Relaxed structures from a DFT study of Cu substituting for Al at the Σ5 (310)[001] symmetric tilt grain boundary in L12 Al3Sc

They can include metastable forms and reference structures, such as a clean host or a free molecule. Learned potentials proposed many of the starting structures, and made any amorphous part.

A periodic cell (Al131CuSc44), relaxed in r2SCAN with the first 24 atoms held:
176
Lattice="8.1732 0 0 4.0866 12.923 0 0 0 29.1493" pbc="T T T"
Al 3.065 8.679 0.652
Al 7.152 8.679 0.652
Al 3.065 2.18 0.864
Al 7.152 2.18 0.864
Al 1.022 0.281 1.239
Al 5.108 0.281 1.239
Al 5.108 6.674 1.205
Al 9.195 6.674 1.205
Al 3.065 4.714 1.862
Al 7.152 4.714 1.862
Sc 7.152 11.267 1.947
Sc 11.238 11.267 1.947
Al 3.065 8.885 27.265
Al 7.152 8.885 27.265
Al 3.065 2.257 27.366
Al 7.152 2.257 27.366
Sc 5.108 10.694 28.375
Sc 9.195 10.694 28.375
Al 7.152 12.734 28.604
Al 11.238 12.734 28.604
Sc 5.108 3.984 28.725
Sc 9.195 3.984 28.725
Al 3.065 6.12 28.768
Al 7.152 6.12 28.768
Al 5.108 9.312 2.434
Al 9.195 9.311 2.434
Al 1.022 2.918 2.506
Al 5.109 2.917 2.506
Sc 3.066 7.357 3.219
Sc 7.152 7.356 3.219
Al 3.065 0.919 3.261
Al 7.152 0.919 3.261
Al 5.108 5.428 3.853
Al 9.195 5.428 3.855
Al 5.107 11.907 3.856
Al 9.194 11.907 3.856
Sc 3.065 3.516 4.542
Sc 7.152 3.516 4.543
Al 7.15 9.948 4.492
Al 11.238 9.948 4.492
Al 1.022 1.561 5.164
Al 5.108 1.561 5.166
Al 5.108 8.013 5.151
Al 9.195 8.014 5.15
Al 3.065 6.079 5.82
Al 7.151 6.079 5.819
Sc 7.151 12.539 5.8
Sc 11.236 12.539 5.8
Al 5.107 10.595 6.445
Al 9.194 10.593 6.442
Al 5.107 4.147 6.477
Al 9.194 4.145 6.478
Al 3.062 2.197 7.122
Al 7.152 2.197 7.122
Sc 3.063 8.655 7.112
Sc 7.15 8.655 7.112
Al 1.02 0.263 7.746
Al 9.194 6.721 7.746
Al 5.106 0.255 7.754
Al 5.107 6.719 7.751
Sc 3.061 4.782 8.427
Sc 7.151 4.782 8.427
Al 7.158 11.237 8.387
Al 11.227 11.237 8.386
Al 5.106 9.282 9.05
Al 1.019 2.837 9.078
Al 5.106 2.837 9.075
Al 9.193 9.289 9.052
Sc 3.064 0.877 9.692
Sc 7.147 0.878 9.691
Al 3.054 7.356 9.75
Al 7.158 7.356 9.75
Al 5.106 11.886 10.315
Al 5.105 5.463 10.366
Al 9.192 5.467 10.373
Al 9.192 11.874 10.396
Sc 7.15 9.941 10.922
Sc 11.235 9.94 10.922
Al 3.062 3.429 11.018
Al 7.15 3.429 11.018
Al 1.02 1.49 11.661
Al 5.107 1.508 11.655
Al 5.106 8.051 11.75
Al 9.192 8.121 11.812
Sc 3.064 6.02 12.373
Sc 7.149 6.02 12.372
Al 7.183 12.405 12.36
Al 11.202 12.406 12.359
Al 5.106 4.025 12.683
Al 9.192 4.026 12.685
Al 5.106 10.654 12.785
Cu 9.194 10.733 12.799
Sc 3.067 2.207 13.791
Sc 7.145 2.208 13.792
Al 5.107 0.142 14.014
Al 1.02 0.176 14.029
Sc 3.039 8.957 14.112
Sc 7.173 8.957 14.112
Al 5.107 6.82 14.186
Al 9.194 6.79 14.193
Al 5.11 4.26 15.214
Al 9.197 4.251 15.218
Al 9.192 10.732 15.329
Al 5.106 10.735 15.432
Al 3.07 6.262 15.772
Al 7.147 6.262 15.772
Al 7.152 12.653 15.817
Al 11.238 12.653 15.817
Al 5.109 8.219 16.426
Al 9.196 8.231 16.413
Sc 1.022 1.678 16.514
Sc 5.108 1.673 16.506
Al 3.067 3.624 16.998
Al 7.151 3.624 16.998
Al 7.162 10.019 17.05
Al 11.225 10.02 17.051
Sc 5.109 5.579 17.782
Sc 9.195 5.579 17.778
Al 5.107 12.021 17.815
Al 9.194 12.005 17.789
Al 3.067 1.026 18.413
Al 7.151 1.026 18.413
Al 3.065 7.508 18.412
Al 7.151 7.508 18.412
Al 1.023 2.985 19.056
Al 5.109 2.984 19.054
Sc 5.107 9.42 19.093
Sc 9.194 9.416 19.096
Al 3.064 4.92 19.713
Al 7.151 4.92 19.714
Al 7.152 11.367 19.712
Al 11.236 11.368 19.712
Sc 5.109 0.385 20.349
Sc 1.022 0.388 20.353
Al 5.108 6.853 20.379
Al 9.195 6.851 20.378
Al 3.065 2.333 21.002
Al 7.15 2.333 21.002
Al 3.066 8.783 21.033
Al 7.151 8.783 21.033
Sc 5.109 4.274 21.675
Sc 9.195 4.274 21.674
Al 5.108 10.726 21.673
Al 9.195 10.726 21.672
Al 3.066 6.21 22.309
Al 7.152 6.21 22.31
Al 7.152 12.659 22.299
Al 11.238 12.659 22.299
Al 1.022 1.684 22.937
Al 5.108 1.683 22.936
Sc 5.109 8.144 22.989
Sc 9.195 8.145 22.988
Al 3.065 3.634 23.612
Al 7.152 3.633 23.612
Al 7.152 10.083 23.634
Al 11.239 10.082 23.634
Sc 5.109 12.034 24.243
Sc 9.195 12.033 24.243
Al 5.108 5.568 24.311
Al 9.195 5.568 24.311
Al 3.066 1.028 24.872
Al 7.152 1.027 24.872
Al 3.067 7.463 24.933
Al 7.153 7.462 24.934
Sc 1.022 2.968 25.482
Sc 5.108 2.968 25.482
Al 5.108 9.487 25.586
Al 9.195 9.487 25.586
Al 7.151 11.403 26.223
Al 11.238 11.403 26.223
Al 3.065 4.862 26.337
Al 7.152 4.862 26.337
Al 1.021 0.446 26.893
Al 5.108 0.446 26.893
Sc 5.108 6.899 26.939
Sc 9.195 6.899 26.938

A periodic cell (Al131CuSc44), relaxed in r2SCAN with the first 24 atoms held:
176
Lattice="8.1732 0 0 4.0866 12.923 0 0 0 29.1493" pbc="T T T"
Al 3.065 8.679 0.652
Al 7.152 8.679 0.652
Al 3.065 2.18 0.864
Al 7.152 2.18 0.864
Al 1.022 0.281 1.239
Al 5.108 0.281 1.239
Al 5.108 6.674 1.205
Al 9.195 6.674 1.205
Al 3.065 4.714 1.862
Al 7.152 4.714 1.862
Sc 7.152 11.267 1.947
Sc 11.238 11.267 1.947
Al 3.065 8.885 27.265
Al 7.152 8.885 27.265
Al 3.065 2.257 27.366
Al 7.152 2.257 27.366
Sc 5.108 10.694 28.375
Sc 9.195 10.694 28.375
Al 7.152 12.734 28.604
Al 11.238 12.734 28.604
Sc 5.108 3.984 28.725
Sc 9.195 3.984 28.725
Al 3.065 6.12 28.768
Al 7.152 6.12 28.768
Al 5.108 9.311 2.435
Al 9.195 9.311 2.436
Al 1.022 2.919 2.507
Al 5.109 2.919 2.506
Sc 3.066 7.356 3.221
Sc 7.152 7.356 3.221
Al 3.065 0.921 3.259
Al 7.152 0.921 3.259
Al 5.108 5.428 3.859
Al 9.195 5.428 3.857
Al 5.107 11.907 3.855
Al 9.194 11.907 3.855
Sc 3.066 3.517 4.544
Sc 7.152 3.516 4.544
Al 7.151 9.947 4.494
Al 11.237 9.947 4.494
Al 1.022 1.563 5.162
Al 5.109 1.563 5.16
Al 5.108 8.012 5.155
Al 9.195 8.011 5.155
Al 3.064 6.078 5.824
Al 7.152 6.077 5.824
Sc 7.151 12.542 5.795
Sc 11.237 12.542 5.795
Al 5.108 10.595 6.443
Al 9.195 10.595 6.443
Al 5.108 4.147 6.482
Al 9.195 4.148 6.481
Al 3.068 2.201 7.122
Al 7.148 2.201 7.122
Sc 3.064 8.652 7.117
Sc 7.151 8.652 7.117
Al 1.02 0.265 7.743
Al 5.107 0.267 7.743
Al 5.107 6.714 7.754
Al 9.194 6.713 7.761
Sc 3.062 4.776 8.44
Sc 7.152 4.777 8.44
Al 7.148 11.242 8.377
Al 11.238 11.242 8.377
Al 1.02 2.837 9.075
Al 5.106 2.844 9.091
Al 5.106 9.285 9.054
Al 9.193 9.287 9.051
Sc 3.062 0.89 9.688
Sc 7.15 0.89 9.688
Al 3.057 7.349 9.752
Al 7.156 7.349 9.752
Al 5.106 11.896 10.317
Al 9.193 11.892 10.311
Al 9.192 5.429 10.407
Al 5.106 5.458 10.372
Sc 7.152 9.945 10.92
Sc 11.234 9.945 10.919
Al 3.028 3.435 11.057
Al 7.185 3.435 11.057
Al 1.021 1.535 11.672
Al 5.107 1.515 11.664
Al 9.193 8.043 11.788
Al 5.106 8.054 11.772
Al 7.15 12.467 12.327
Al 11.235 12.467 12.327
Sc 3.073 6.023 12.365
Sc 7.141 6.022 12.365
Al 5.107 4.032 12.694
Al 5.106 10.652 12.796
Al 9.192 10.654 12.796
Al 9.194 4.048 12.873
Sc 3.074 2.213 13.828
Sc 7.139 2.213 13.828
Al 1.02 0.172 14.023
Al 5.106 0.171 14.036
Sc 3.055 8.916 14.149
Sc 7.159 8.916 14.149
Al 9.195 6.709 14.214
Al 5.109 6.776 14.209
Al 5.109 4.229 15.226
Cu 9.194 4.342 15.29
Al 5.106 10.725 15.44
Al 9.193 10.727 15.44
Al 3.047 6.187 15.764
Al 7.17 6.186 15.765
Al 7.15 12.65 15.819
Al 11.239 12.649 15.819
Al 5.11 8.2 16.432
Al 9.196 8.201 16.421
Sc 1.02 1.671 16.472
Sc 5.108 1.671 16.512
Al 3.014 3.632 16.924
Al 7.202 3.632 16.925
Al 7.152 10.008 17.07
Al 11.235 10.007 17.068
Sc 5.108 5.566 17.777
Sc 9.195 5.581 17.794
Al 5.107 12.022 17.814
Al 9.194 12.014 17.819
Al 3.059 1.034 18.408
Al 7.158 1.034 18.408
Al 3.065 7.493 18.409
Al 7.151 7.493 18.408
Al 1.022 2.983 19.041
Al 5.109 2.987 19.04
Sc 5.107 9.412 19.098
Sc 9.194 9.412 19.101
Al 3.063 4.908 19.703
Al 7.153 4.908 19.704
Al 7.15 11.366 19.717
Al 11.237 11.367 19.717
Sc 5.109 0.39 20.348
Sc 1.022 0.386 20.355
Al 5.108 6.844 20.376
Al 9.195 6.845 20.38
Al 3.062 2.332 20.999
Al 7.153 2.332 20.999
Al 3.065 8.78 21.035
Al 7.152 8.779 21.035
Sc 5.108 4.27 21.668
Sc 9.195 4.27 21.675
Al 5.109 10.724 21.673
Al 9.195 10.725 21.674
Al 3.066 6.206 22.308
Al 7.151 6.205 22.309
Al 7.152 12.66 22.299
Al 11.238 12.659 22.299
Al 1.022 1.683 22.937
Al 5.108 1.683 22.934
Sc 5.109 8.143 22.989
Sc 9.196 8.142 22.988
Al 3.066 3.632 23.61
Al 7.151 3.633 23.611
Al 7.153 10.081 23.634
Al 11.239 10.081 23.634
Sc 5.109 12.033 24.243
Sc 9.196 12.034 24.243
Al 5.108 5.566 24.309
Al 9.195 5.567 24.312
Al 3.066 1.027 24.872
Al 7.153 1.027 24.872
Al 3.067 7.461 24.933
Al 7.153 7.461 24.933
Sc 1.022 2.967 25.482
Sc 5.108 2.967 25.481
Al 5.108 9.486 25.586
Al 9.195 9.486 25.585
Al 7.151 11.403 26.223
Al 11.238 11.403 26.223
Al 3.066 4.862 26.336
Al 7.151 4.862 26.336
Al 1.021 0.445 26.893
Al 5.108 0.446 26.893
Sc 5.108 6.899 26.938
Sc 9.195 6.899 26.939

A slab (Al131CuSc44), relaxed in r2SCAN with the first 24 atoms held:
176
Lattice="8.1732 0 0 4.0866 12.923 0 0 0 42.1" pbc="T T F"
Al 3.065 2.261 19.645
Al 7.152 2.261 19.645
Al 3.065 8.894 19.55
Al 7.152 8.894 19.55
Sc 5.108 10.706 20.662
Sc 9.195 10.706 20.662
Al 7.152 12.741 20.888
Al 11.238 12.741 20.888
Sc 5.108 3.992 20.997
Sc 9.195 3.992 20.997
Al 3.065 6.126 21.046
Al 7.152 6.126 21.046
Al 3.065 8.679 22.084
Al 7.152 8.679 22.084
Al 3.065 2.187 22.296
Al 7.152 2.187 22.296
Al 5.108 6.667 22.637
Al 9.195 6.667 22.637
Al 1.022 0.276 22.675
Al 5.108 0.276 22.675
Al 3.065 4.716 23.289
Al 7.152 4.716 23.289
Sc 7.152 11.261 23.374
Sc 11.238 11.261 23.374
Al 5.108 6.833 6.497
Al 9.197 6.78 6.497
Sc 3.024 9.061 6.711
Sc 7.195 9.059 6.711
Al 5.107 4.35 7.471
Al 9.196 4.3 7.467
Al 5.111 10.956 7.514
Al 7.335 12.353 7.933
Al 11.059 12.353 7.933
Cu 9.199 10.58 8.109
Al 3.077 6.362 8.169
Al 7.144 6.363 8.168
Sc 1.024 1.559 8.533
Sc 5.11 1.677 8.602
Al 9.193 8.229 8.802
Al 5.107 8.316 8.777
Al 3.051 3.638 9.268
Al 7.164 3.638 9.267
Al 7.122 10.055 9.459
Al 11.274 10.055 9.459
Al 5.109 11.982 10.044
Sc 5.11 5.62 10.131
Sc 9.196 5.621 10.125
Al 9.196 12.029 10.088
Al 3.064 1.011 10.577
Al 7.155 1.012 10.577
Al 3.072 7.529 10.748
Al 7.149 7.529 10.749
Al 1.024 2.967 11.257
Al 5.112 2.978 11.279
Sc 5.11 9.428 11.49
Sc 9.197 9.432 11.468
Al 3.063 4.888 11.999
Al 7.156 4.888 11.999
Al 7.15 11.389 12.002
Al 11.243 11.389 12.003
Sc 1.024 0.4 12.604
Sc 5.109 0.397 12.605
Al 5.111 6.843 12.709
Al 9.197 6.843 12.704
Al 3.065 2.333 13.243
Al 7.155 2.332 13.243
Al 3.062 8.793 13.37
Al 7.155 8.793 13.37
Sc 5.11 4.258 13.958
Sc 9.197 4.256 13.959
Al 5.111 10.746 13.981
Al 9.197 10.744 13.982
Al 3.066 6.199 14.623
Al 7.154 6.199 14.622
Al 7.154 12.68 14.573
Al 11.239 12.681 14.572
Al 1.023 1.688 15.207
Al 5.109 1.686 15.207
Sc 5.11 8.149 15.293
Sc 9.197 8.146 15.294
Al 3.065 3.633 15.894
Al 7.153 3.633 15.894
Al 7.154 10.092 15.933
Al 11.239 10.092 15.933
Sc 5.11 12.046 16.528
Sc 9.196 12.047 16.534
Al 5.109 5.568 16.606
Al 9.196 5.567 16.607
Al 3.065 1.036 17.15
Al 7.152 1.036 17.15
Al 3.066 7.46 17.228
Al 7.152 7.46 17.228
Sc 1.022 2.968 17.763
Sc 5.109 2.969 17.763
Al 5.109 9.496 17.877
Al 9.196 9.496 17.879
Al 7.153 11.414 18.507
Al 11.24 11.414 18.507
Al 3.066 4.867 18.62
Al 7.153 4.866 18.62
Al 1.022 0.455 19.177
Al 5.109 0.455 19.178
Sc 5.109 6.91 19.226
Sc 9.195 6.91 19.226
Al 1.021 2.923 23.929
Al 5.107 2.923 23.929
Al 5.109 9.308 23.863
Al 9.196 9.308 23.864
Sc 3.065 7.354 24.644
Sc 7.152 7.354 24.644
Al 3.064 0.916 24.686
Al 7.151 0.916 24.686
Al 5.108 5.43 25.287
Al 9.194 5.43 25.287
Al 5.109 11.904 25.281
Al 9.196 11.904 25.281
Al 7.152 9.946 25.919
Al 11.239 9.946 25.919
Sc 3.063 3.516 25.958
Sc 7.15 3.516 25.958
Al 1.021 1.565 26.587
Al 5.107 1.565 26.587
Al 5.109 8.013 26.576
Al 9.195 8.012 26.576
Al 3.064 6.079 27.248
Al 7.15 6.079 27.248
Sc 7.152 12.541 27.221
Sc 11.239 12.541 27.221
Al 5.107 4.146 27.904
Al 9.194 4.146 27.903
Al 5.108 10.597 27.869
Al 9.195 10.597 27.869
Al 3.064 2.208 28.544
Al 7.151 2.208 28.544
Sc 3.065 8.655 28.533
Sc 7.152 8.655 28.533
Al 1.022 0.277 29.169
Al 5.109 0.277 29.169
Al 5.108 6.727 29.18
Al 9.195 6.727 29.18
Al 7.152 11.25 29.813
Al 11.239 11.25 29.813
Sc 3.065 4.791 29.867
Sc 7.151 4.791 29.867
Al 1.022 2.85 30.499
Al 5.109 2.85 30.499
Al 5.108 9.302 30.47
Al 9.195 9.301 30.47
Sc 3.065 0.908 31.114
Sc 7.152 0.908 31.114
Al 3.065 7.376 31.181
Al 7.151 7.376 31.181
Al 5.109 11.907 31.744
Al 9.196 11.907 31.744
Al 5.109 5.422 31.834
Al 9.195 5.422 31.834
Sc 7.152 9.974 32.369
Sc 11.239 9.974 32.369
Al 3.064 3.472 32.478
Al 7.151 3.472 32.478
Al 1.022 1.52 33.117
Al 5.109 1.52 33.117
Al 5.107 8.034 33.09
Al 9.194 8.034 33.09
Sc 3.064 6.076 33.779
Sc 7.151 6.076 33.779
Al 7.152 12.477 33.857
Al 11.239 12.477 33.857
Al 5.108 4.103 34.297
Al 9.195 4.103 34.297
Al 5.111 10.725 34.255
Al 9.197 10.725 34.255
Sc 3.065 2.188 35.085
Sc 7.151 2.188 35.085
Al 1.02 0.213 35.593
Al 5.107 0.213 35.593

A slab (Al131CuSc44), relaxed in r2SCAN with the first 24 atoms held:
176
Lattice="8.1732 0 0 4.0866 12.923 0 0 0 42.1" pbc="T T F"
Al 3.065 2.261 19.645
Al 7.152 2.261 19.645
Al 3.065 8.894 19.55
Al 7.152 8.894 19.55
Sc 5.108 10.706 20.662
Sc 9.195 10.706 20.662
Al 7.152 12.741 20.888
Al 11.238 12.741 20.888
Sc 5.108 3.992 20.997
Sc 9.195 3.992 20.997
Al 3.065 6.126 21.046
Al 7.152 6.126 21.046
Al 3.065 8.679 22.084
Al 7.152 8.679 22.084
Al 3.065 2.187 22.296
Al 7.152 2.187 22.296
Al 5.108 6.667 22.637
Al 9.195 6.667 22.637
Al 1.022 0.276 22.675
Al 5.108 0.276 22.675
Al 3.065 4.716 23.289
Al 7.152 4.716 23.289
Sc 7.152 11.261 23.374
Sc 11.238 11.261 23.374
Al 5.137 6.809 6.518
Al 9.167 6.807 6.519
Sc 3.065 8.955 6.635
Sc 7.152 9.126 6.7
Al 5.126 4.319 7.474
Al 9.175 4.319 7.473
Al 4.919 11.024 7.512
Al 9.387 11.028 7.507
Al 7.153 12.415 8.016
Al 3.067 6.356 8.162
Al 7.152 6.369 8.19
Cu 11.239 12.422 8.481
Sc 1.001 1.601 8.564
Sc 5.13 1.6 8.567
Al 5.108 8.331 8.779
Al 9.19 8.332 8.778
Al 3.063 3.627 9.253
Al 7.15 3.639 9.275
Al 7.152 10.072 9.436
Al 11.239 10.05 9.429
Sc 5.106 5.628 10.124
Sc 9.197 5.628 10.122
Al 5.101 11.983 10.061
Al 9.201 11.981 10.06
Al 3.065 1.002 10.567
Al 7.152 1.014 10.59
Al 3.065 7.544 10.732
Al 7.152 7.537 10.751
Al 1.019 2.967 11.256
Al 5.114 2.966 11.257
Sc 5.107 9.424 11.488
Sc 9.196 9.423 11.488
Al 3.065 4.886 11.993
Al 7.151 4.888 11.993
Al 7.152 11.375 11.998
Al 11.238 11.386 12.009
Sc 1.029 0.391 12.604
Sc 5.101 0.39 12.604
Al 5.106 6.839 12.703
Al 9.198 6.839 12.703
Al 3.065 2.329 13.238
Al 7.151 2.326 13.244
Al 3.064 8.79 13.373
Al 7.15 8.789 13.371
Sc 5.108 4.251 13.952
Sc 9.195 4.251 13.951
Al 5.108 10.742 13.985
Al 9.197 10.742 13.985
Al 3.065 6.195 14.619
Al 7.152 6.193 14.619
Al 7.152 12.678 14.574
Al 11.239 12.677 14.575
Al 1.022 1.685 15.206
Al 5.107 1.685 15.206
Sc 5.109 8.144 15.293
Sc 9.195 8.144 15.293
Al 3.065 3.63 15.891
Al 7.152 3.63 15.891
Al 7.152 10.09 15.933
Al 11.239 10.09 15.934
Sc 5.108 12.045 16.533
Sc 9.196 12.045 16.533
Al 5.109 5.564 16.603
Al 9.194 5.564 16.602
Al 3.065 1.035 17.15
Al 7.151 1.035 17.148
Al 3.065 7.457 17.228
Al 7.151 7.458 17.227
Sc 1.022 2.967 17.763
Sc 5.109 2.967 17.763
Al 5.108 9.495 17.878
Al 9.195 9.495 17.878
Al 7.152 11.413 18.508
Al 11.239 11.413 18.508
Al 3.066 4.865 18.62
Al 7.152 4.865 18.62
Al 1.022 0.454 19.177
Al 5.109 0.454 19.177
Sc 5.108 6.908 19.224
Sc 9.195 6.908 19.224
Al 1.021 2.922 23.929
Al 5.107 2.923 23.929
Al 5.109 9.308 23.863
Al 9.196 9.307 23.864
Sc 3.065 7.353 24.644
Sc 7.151 7.353 24.644
Al 3.064 0.915 24.686
Al 7.151 0.915 24.686
Al 5.107 5.429 25.287
Al 9.194 5.429 25.287
Al 5.109 11.903 25.281
Al 9.196 11.903 25.281
Al 7.152 9.945 25.919
Al 11.238 9.945 25.919
Sc 3.063 3.515 25.958
Sc 7.15 3.515 25.958
Al 1.02 1.564 26.587
Al 5.107 1.564 26.587
Al 5.108 8.012 26.575
Al 9.195 8.012 26.575
Al 3.063 6.079 27.248
Al 7.15 6.079 27.248
Sc 7.152 12.54 27.221
Sc 11.238 12.54 27.221
Al 5.107 4.145 27.903
Al 9.193 4.145 27.903
Al 5.107 10.597 27.869
Al 9.194 10.597 27.869
Al 3.063 2.207 28.544
Al 7.15 2.207 28.544
Sc 3.065 8.654 28.533
Sc 7.151 8.654 28.533
Al 1.022 0.276 29.169
Al 5.108 0.276 29.169
Al 5.107 6.726 29.18
Al 9.194 6.726 29.18
Al 7.152 11.249 29.812
Al 11.238 11.249 29.812
Sc 3.064 4.79 29.866
Sc 7.151 4.79 29.866
Al 1.022 2.849 30.499
Al 5.108 2.849 30.499
Al 5.107 9.3 30.47
Al 9.194 9.3 30.47
Sc 3.065 0.906 31.114
Sc 7.151 0.906 31.114
Al 3.064 7.375 31.181
Al 7.151 7.375 31.181
Al 5.108 11.906 31.743
Al 9.195 11.906 31.743
Al 5.108 5.421 31.834
Al 9.195 5.421 31.834
Sc 7.152 9.973 32.369
Sc 11.239 9.973 32.369
Al 3.064 3.47 32.478
Al 7.15 3.47 32.478
Al 1.021 1.519 33.117
Al 5.108 1.519 33.117
Al 5.107 8.033 33.09
Al 9.193 8.033 33.09
Sc 3.064 6.075 33.779
Sc 7.151 6.075 33.779
Al 7.151 12.476 33.857
Al 11.238 12.476 33.857
Al 5.107 4.101 34.297
Al 9.194 4.101 34.297
Al 5.11 10.724 34.255
Al 9.197 10.724 34.255
Sc 3.064 2.187 35.085
Sc 7.151 2.187 35.085
Al 1.019 0.211 35.593
Al 5.106 0.212 35.593

A slab (Al131CuSc44), relaxed in r2SCAN with the first 24 atoms held:
176
Lattice="8.1732 0 0 4.0866 12.923 0 0 0 42.1" pbc="T T F"
Al 3.065 2.261 19.645
Al 7.152 2.261 19.645
Al 3.065 8.894 19.55
Al 7.152 8.894 19.55
Sc 5.108 10.706 20.662
Sc 9.195 10.706 20.662
Al 7.152 12.741 20.888
Al 11.238 12.741 20.888
Sc 5.108 3.992 20.997
Sc 9.195 3.992 20.997
Al 3.065 6.126 21.046
Al 7.152 6.126 21.046
Al 3.065 8.679 22.084
Al 7.152 8.679 22.084
Al 3.065 2.187 22.296
Al 7.152 2.187 22.296
Al 5.108 6.667 22.637
Al 9.195 6.667 22.637
Al 1.022 0.276 22.675
Al 5.108 0.276 22.675
Al 3.065 4.716 23.289
Al 7.152 4.716 23.289
Sc 7.152 11.261 23.374
Sc 11.238 11.261 23.374
Al 5.113 6.753 6.536
Al 9.19 6.754 6.536
Sc 3.064 8.926 6.714
Sc 7.151 8.956 6.702
Al 5.105 4.281 7.497
Al 9.195 4.283 7.499
Al 5.069 10.749 7.695
Al 9.235 10.749 7.695
Al 7.152 12.437 8.044
Al 11.238 12.444 8.116
Al 3.066 6.278 8.175
Al 7.152 6.317 8.198
Sc 1.022 1.608 8.607
Sc 5.111 1.609 8.607
Al 5.067 8.254 8.821
Al 9.228 8.253 8.82
Al 3.063 3.62 9.297
Al 7.149 3.625 9.295
Al 7.152 10.027 9.444
Cu 11.239 10.084 9.421
Sc 5.106 5.609 10.146
Sc 9.197 5.609 10.146
Al 5.076 11.976 10.077
Al 9.226 11.976 10.077
Al 3.065 0.995 10.607
Al 7.152 1.029 10.624
Al 3.065 7.583 10.68
Al 7.152 7.516 10.761
Al 1.023 2.965 11.292
Al 5.11 2.965 11.292
Sc 5.114 9.423 11.462
Sc 9.19 9.424 11.462
Al 11.239 11.361 11.933
Al 3.065 4.888 12.009
Al 7.152 4.883 12.014
Al 7.152 11.374 12.002
Sc 1.022 0.384 12.609
Sc 5.109 0.384 12.61
Al 5.104 6.845 12.708
Al 9.201 6.844 12.708
Al 3.065 2.327 13.254
Al 7.152 2.326 13.261
Al 3.064 8.79 13.353
Al 7.151 8.79 13.365
Sc 5.106 4.257 13.966
Sc 9.198 4.257 13.966
Al 5.103 10.735 13.97
Al 9.203 10.734 13.971
Al 3.066 6.198 14.628
Al 7.152 6.198 14.622
Al 7.152 12.672 14.574
Al 11.239 12.667 14.566
Al 1.024 1.683 15.211
Al 5.106 1.683 15.211
Sc 5.107 8.145 15.292
Sc 9.198 8.145 15.291
Al 3.065 3.628 15.899
Al 7.152 3.632 15.899
Al 7.152 10.089 15.928
Al 11.239 10.087 15.928
Sc 5.107 12.041 16.526
Sc 9.198 12.042 16.526
Al 5.108 5.566 16.61
Al 9.195 5.566 16.609
Al 7.152 1.033 17.148
Al 3.065 1.031 17.151
Al 3.065 7.46 17.229
Al 7.152 7.459 17.227
Sc 1.022 2.966 17.765
Sc 5.109 2.966 17.765
Al 5.109 9.495 17.876
Al 9.196 9.495 17.876
Al 7.153 11.413 18.505
Al 11.239 11.413 18.506
Al 3.066 4.866 18.622
Al 7.152 4.865 18.623
Al 1.022 0.452 19.176
Al 5.109 0.452 19.176
Sc 5.109 6.91 19.226
Sc 9.194 6.91 19.227
Al 1.021 2.923 23.93
Al 5.107 2.923 23.929
Al 5.109 9.308 23.864
Al 9.195 9.308 23.864
Sc 3.065 7.354 24.644
Sc 7.151 7.354 24.644
Al 3.064 0.915 24.686
Al 7.15 0.915 24.686
Al 5.107 5.429 25.287
Al 9.194 5.429 25.287
Al 5.109 11.904 25.281
Al 9.196 11.904 25.281
Al 7.152 9.945 25.919
Al 11.238 9.945 25.919
Sc 3.063 3.515 25.958
Sc 7.15 3.515 25.958
Al 1.02 1.564 26.587
Al 5.107 1.564 26.587
Al 5.108 8.012 26.576
Al 9.195 8.012 26.576
Al 3.063 6.079 27.248
Al 7.15 6.079 27.248
Sc 7.152 12.541 27.221
Sc 11.238 12.541 27.222
Al 5.107 4.146 27.904
Al 9.193 4.146 27.904
Al 5.107 10.597 27.869
Al 9.194 10.597 27.869
Al 3.063 2.208 28.545
Al 7.15 2.208 28.545
Sc 3.064 8.654 28.533
Sc 7.151 8.654 28.533
Al 1.022 0.277 29.17
Al 5.108 0.276 29.17
Al 5.107 6.727 29.181
Al 9.194 6.727 29.181
Al 7.152 11.25 29.813
Al 11.238 11.25 29.813
Sc 3.064 4.791 29.867
Sc 7.151 4.791 29.867
Al 1.022 2.849 30.499
Al 5.108 2.849 30.499
Al 5.107 9.301 30.47
Al 9.194 9.301 30.47
Sc 3.065 0.907 31.115
Sc 7.151 0.907 31.115
Al 3.064 7.376 31.182
Al 7.151 7.376 31.182
Al 5.108 11.906 31.744
Al 9.195 11.906 31.744
Al 5.108 5.421 31.835
Al 9.195 5.421 31.835
Sc 7.152 9.973 32.37
Sc 11.238 9.973 32.37
Al 3.064 3.471 32.479
Al 7.15 3.471 32.479
Al 1.022 1.52 33.118
Al 5.108 1.52 33.118
Al 5.107 8.034 33.09
Al 9.193 8.034 33.09
Sc 3.064 6.075 33.78
Sc 7.15 6.075 33.78
Al 7.151 12.476 33.858
Al 11.238 12.476 33.858
Al 5.107 4.102 34.297
Al 9.194 4.102 34.297
Al 5.11 10.725 34.256
Al 9.196 10.725 34.256
Sc 3.064 2.188 35.086
Sc 7.151 2.188 35.086
Al 1.019 0.212 35.594
Al 5.106 0.212 35.594
